Relaxed crystal structures

BSb (F-43m), relaxed in HSE06:
{"group": "F-43m", "cell": {"a": 5.226}, "sites": [["B", "4a", 0, 0, 0], ["Sb", "4c", 0.25, 0.25, 0.25]]}
